Relaxed structures from a DFT study of Si on Zr's site in a stack of orthorhombic Hf0.5Zr0.5O2 between TiN(111) electrodes with 5.6 more O per nm²

They can include metastable forms and reference structures, such as a clean host or a free molecule. Learned potentials proposed many of the starting structures, and made any amorphous part.

A periodic cell (Hf36N60O162SiTi80Zr35), relaxed in r2SCAN:
374
Lattice="15.1531 0 0 0 10.5307 0 -0.4786 1.3889 25.1728" pbc="T T T"
Ti 1.712 2.476 0.037
Ti 4.662 2.524 0.036
Ti 10.742 2.518 0.009
Ti 9.203 5.065 0.034
Ti 6.156 5.213 0.001
Ti 7.709 7.739 0.005
Ti 1.687 7.767 0.047
Ti 4.658 7.793 0.024
Ti 10.762 7.774 0.005
Ti 3.215 5.113 0.074
Ti 12.312 5.217 0.055
Ti 3.167 10.356 0.052
N 10.703 0.748 1.04
N 12.268 3.437 1.031
N 7.708 0.739 1.085
N 1.675 0.756 1.139
N 4.684 0.757 1.127
N 13.781 0.821 1.061
N 9.198 3.338 1.133
N 0.189 3.43 1.084
N 6.216 3.401 1.092
N 1.655 6.012 1.118
N 7.714 5.996 1.129
N 10.754 5.991 1.079
N 13.793 6.068 1.142
N 9.229 8.628 1.103
N 0.127 8.686 1.067
N 6.192 8.665 1.113
N 12.28 8.706 1.072
N 3.184 3.384 1.171
N 4.691 6.047 1.16
N 3.174 8.644 1.168
Ti 0.131 1.642 2.28
Ti 3.169 1.644 2.314
Ti 6.22 1.627 2.288
Ti 9.226 1.614 2.257
Ti 12.29 1.671 2.262
Ti 1.668 4.281 2.304
Ti 4.702 4.271 2.331
Ti 7.703 4.255 2.309
Ti 10.729 4.257 2.282
Ti 13.798 4.292 2.267
Ti 0.124 6.924 2.298
Ti 3.196 6.917 2.321
Ti 6.203 6.888 2.32
Ti 9.239 6.893 2.289
Ti 12.272 6.937 2.291
Ti 4.683 9.531 2.327
Ti 7.713 9.537 2.289
Ti 1.67 9.56 2.304
Ti 10.728 9.555 2.253
Ti 13.78 9.578 2.263
N 1.653 2.533 3.541
N 10.745 2.515 3.516
N 13.782 2.543 3.514
N 9.227 5.137 3.548
N 0.14 5.17 3.532
N 12.267 5.168 3.519
N 1.647 7.796 3.536
N 10.752 7.795 3.524
N 13.78 7.814 3.521
N 0.136 10.436 3.53
N 9.223 10.404 3.533
N 12.262 10.44 3.501
N 4.7 2.508 3.559
N 7.721 2.493 3.552
N 6.205 5.131 3.57
N 3.179 5.157 3.561
N 4.698 7.784 3.571
N 7.723 7.77 3.556
N 3.179 10.422 3.561
N 6.205 10.399 3.558
Ti 7.703 0.739 4.801
Ti 1.645 0.789 4.783
Ti 4.702 0.765 4.805
Ti 10.746 0.773 4.765
Ti 13.78 0.785 4.767
Ti 0.133 3.413 4.779
Ti 3.172 3.402 4.806
Ti 6.216 3.357 4.824
Ti 9.236 3.393 4.788
Ti 12.274 3.421 4.757
Ti 4.698 6.03 4.808
Ti 7.706 6.005 4.812
Ti 10.744 6.034 4.78
Ti 13.786 6.045 4.784
Ti 1.645 6.053 4.788
Ti 6.222 8.626 4.827
Ti 0.131 8.681 4.778
Ti 3.167 8.668 4.805
Ti 9.237 8.658 4.78
Ti 12.277 8.689 4.753
N 3.174 1.673 5.949
N 12.268 1.678 5.937
N 10.746 4.309 5.935
N 12.269 6.943 5.944
N 10.749 9.577 5.923
N 6.2 1.598 6.018
N 9.247 1.63 5.966
N 0.145 1.661 5.975
N 7.727 4.221 6.033
N 1.648 4.302 5.955
N 4.68 4.258 5.994
N 13.768 4.3 5.973
N 0.148 6.929 5.976
N 3.175 6.939 5.957
N 6.198 6.863 6.022
N 9.25 6.899 5.97
N 4.679 9.525 5.988
N 7.73 9.49 6.032
N 1.65 9.57 5.959
N 13.771 9.569 5.965
Ti 1.699 2.555 7.048
Ti 10.775 2.577 7.025
Ti 3.144 5.208 7.047
Ti 12.211 5.189 7.029
Ti 1.694 7.82 7.05
Ti 10.78 7.854 7.029
Ti 3.152 10.479 7.049
Ti 12.214 10.458 7.021
Ti 7.728 2.417 7.103
Ti 4.666 2.516 7.093
Ti 13.776 2.55 7.055
Ti 6.196 5.091 7.097
Ti 0.151 5.177 7.063
Ti 9.254 5.168 7.081
Ti 7.732 7.685 7.103
Ti 4.671 7.791 7.094
Ti 13.778 7.818 7.055
Ti 0.149 10.443 7.058
Ti 6.194 10.358 7.099
Ti 9.26 10.432 7.075
O 1.633 0.832 8.343
O 10.753 0.846 8.267
O 3.17 3.478 8.286
O 12.292 3.474 8.331
O 1.634 6.096 8.345
O 10.747 6.133 8.277
O 3.172 8.745 8.285
O 12.304 8.755 8.305
O 4.566 0.622 8.528
O 7.566 0.614 8.514
O 13.97 0.8 8.525
O 6.354 3.225 8.516
O 9.36 3.252 8.516
O -0.034 3.425 8.525
O 4.56 5.887 8.523
O 7.556 5.868 8.506
O 13.977 6.063 8.534
O 6.363 8.504 8.524
O 9.362 8.511 8.508
O -0.039 8.693 8.535
Hf 0.469 1.771 9.784
Hf 13.46 4.408 9.776
Hf 0.464 7.032 9.791
Hf 8.024 9.453 9.846
Hf 13.461 9.668 9.768
Hf 5.868 1.555 9.886
Hf 8.041 4.182 9.866
Hf 5.856 6.811 9.883
Hf 10.62 1.946 9.99
Hf 3.296 4.58 10.015
Hf 10.585 7.194 10.017
Hf 3.301 9.843 10.015
O 12.082 5.786 10.607
O 12.09 11.079 10.626
O 1.839 3.178 10.65
O 9.25 5.741 10.716
O 1.837 8.443 10.651
O 9.309 11.065 10.749
O 4.602 3.132 10.776
O 4.611 8.405 10.779
O 12.017 8.525 10.819
O 1.909 0.633 10.875
O 7.227 2.576 10.928
O 12.023 3.252 10.859
O 6.646 5.179 10.886
O 1.901 5.894 10.877
O 7.229 7.817 10.921
O 6.691 10.47 10.922
O 14.514 3.182 11.136
O 14.505 8.44 11.146
O 14.571 11.07 11.134
O 9.488 3.298 11.249
O 14.562 5.816 11.159
O 9.439 8.636 11.189
O 4.44 0.668 11.254
O 4.427 5.938 11.255
Zr 13.051 1.912 12.148
Zr 3.071 2.114 12.09
Zr 10.863 4.695 12.084
Zr 3.073 7.383 12.094
Zr 10.856 10.014 12.056
Zr 0.896 4.555 12.181
Zr 13.041 7.203 12.157
Zr 0.9 9.822 12.175
O 10.671 6.813 12.259
Zr 8.454 1.693 12.409
Zr 5.461 4.334 12.416
Zr 8.465 7.016 12.41
Zr 5.452 9.616 12.431
O 1.653 3.065 13.447
O 6.877 3.127 13.446
O 11.826 3.199 13.407
O 12.402 5.638 13.376
O 7.076 5.771 13.405
O 2.125 5.852 13.442
O 6.899 8.395 13.417
O 11.906 8.542 13.415
O 7.026 11.023 13.432
O 12.294 10.987 13.424
O 1.65 8.339 13.451
O 2.111 11.11 13.451
O 4.319 2.669 13.687
O 4.333 7.938 13.688
O 9.61 10.546 13.667
O 9.656 5.212 13.754
O 14.201 2.443 13.886
O -0.19 5.065 13.938
O 14.2 7.701 13.884
O -0.239 10.359 13.887
O 9.217 2.576 14.084
O 4.71 5.242 14.092
O 9.211 7.873 14.119
O 4.685 10.514 14.101
Hf 10.912 1.605 14.62
Hf 10.941 6.878 14.565
Hf 0.725 1.567 14.718
Hf 5.824 1.636 14.721
Hf 3.023 4.239 14.663
Hf 13.258 4.186 14.67
Hf 8.1 4.258 14.71
Hf 0.723 6.833 14.71
Hf 5.846 6.895 14.711
Hf 3.013 9.505 14.68
Hf 8.093 9.54 14.709
Hf 13.247 9.495 14.692
O 11.859 2.965 15.909
O 12.197 5.61 15.852
O 11.849 8.234 15.899
O 12.182 10.86 15.938
O 1.759 2.947 15.976
O 6.782 3.012 15.998
O 2.099 5.585 15.976
O 7.135 5.641 15.961
O 1.761 8.208 15.974
O 6.801 8.281 15.968
O 2.075 10.842 15.991
O 7.134 10.918 15.96
O 9.835 6.364 16.325
O 9.818 1.088 16.387
O 4.124 3.71 16.4
O 4.127 8.977 16.404
O 14.256 8.96 16.433
O -0.308 1.041 16.451
O 4.781 1.13 16.485
O 14.233 3.695 16.457
O 9.142 3.761 16.459
O -0.28 6.317 16.461
O 4.794 6.4 16.484
O 9.136 9.053 16.484
Zr 13.202 1.942 17.222
Zr 8.188 1.97 17.23
Zr 10.831 4.612 17.155
Zr 8.223 7.225 17.223
Zr 13.215 7.231 17.186
Zr 5.757 9.865 17.25
Zr 10.8 9.872 17.247
Zr 3.146 1.961 17.319
Zr 0.736 4.573 17.271
Zr 5.741 4.593 17.253
Zr 3.131 7.222 17.282
Zr 0.718 9.848 17.309
O 12.197 5.877 18.419
O 11.825 3.242 18.471
O 7.163 5.896 18.528
O 11.863 8.516 18.455
O 7.169 11.16 18.501
O 12.174 11.169 18.54
O 1.773 3.284 18.588
O 6.781 3.279 18.603
O 2.084 5.904 18.568
O 1.782 8.549 18.586
O 6.781 8.514 18.553
O 2.06 11.185 18.589
O 9.207 2.6 18.941
O 14.265 2.573 18.926
O 9.793 5.231 18.858
O 9.231 7.845 18.926
O 14.251 7.882 18.937
O 4.171 2.583 19.038
O -0.312 5.225 18.981
O 4.709 5.218 18.959
O 4.16 7.862 19.019
O -0.324 10.486 19.027
O 4.714 10.5 18.955
O 9.813 10.485 19.041
Hf 8.192 4.343 19.719
Hf 13.165 4.298 19.698
Hf 10.899 6.942 19.717
Hf 5.886 1.617 19.834
Hf 0.705 1.702 19.823
Hf 10.832 1.727 19.772
Hf 0.693 6.948 19.768
Hf 5.81 6.912 19.772
Hf 8.146 9.526 19.79
Hf 3.145 9.578 19.838
Hf 13.137 9.567 19.769
Hf 3.116 4.299 19.853
O 12.232 5.68 20.946
O 6.907 10.614 20.949
O 11.867 3.034 21.037
O 11.791 8.312 21.003
O 7.061 5.444 21.092
O 12.102 10.998 21.14
O 7.162 2.708 21.197
O 1.733 3.005 21.173
O 2.072 5.644 21.176
O 6.828 8.07 21.179
O 1.671 8.286 21.175
O 2.115 10.895 21.175
O 14.235 3.66 21.332
O 9.727 6.282 21.282
O 9.354 3.749 21.386
O 4.699 6.285 21.397
O -0.336 6.403 21.429
O 14.129 9.024 21.435
O 4.743 11.578 21.445
O 9.534 1.215 21.476
O 4.215 3.622 21.507
O 4.132 8.891 21.537
O 9.175 8.921 21.474
O -0.322 11.573 21.509
Si 8.578 2.437 22.018
Zr 10.737 9.891 22.231
Zr 3.157 1.938 22.266
Zr 10.954 4.758 22.328
Zr 8.221 7.07 22.278
Zr 3.134 7.18 22.273
Zr 0.592 9.825 22.264
Zr 13.286 2.091 22.352
Zr 0.446 4.748 22.362
Zr 5.63 4.744 22.499
Zr 13.234 7.327 22.512
Zr 5.704 9.962 22.451
O 11.624 6.398 23.325
O 8.516 2.646 23.628
O 13.987 5.491 23.602
O 11.882 8.891 23.625
O 11.843 3.218 23.723
O -0.297 3.026 23.82
O 9.564 5.187 23.79
O 7.045 5.807 23.78
O -0.259 8.39 23.804
O 5.663 3.163 23.902
O 4.21 5.692 23.854
O 5.681 8.384 23.931
O 7.07 10.782 23.894
O 1.211 10.896 23.932
O 4.191 10.933 23.874
O 13.334 11.183 23.875
O 2.725 2.96 23.982
O 1.399 5.664 23.956
O 8.728 8.142 23.968
O 2.701 8.246 23.973
O 10.235 10.873 23.98
Ti 7.214 3.853 25.138
Ti 13.391 3.976 25.096
Ti -0.362 6.606 25.104
Ti 13.286 9.165 25.087
Ti 8.639 11.691 25.077
Ti 5.707 11.829 25.138
Ti -0.302 11.873 25.15
Ti 11.777 11.852 25.148
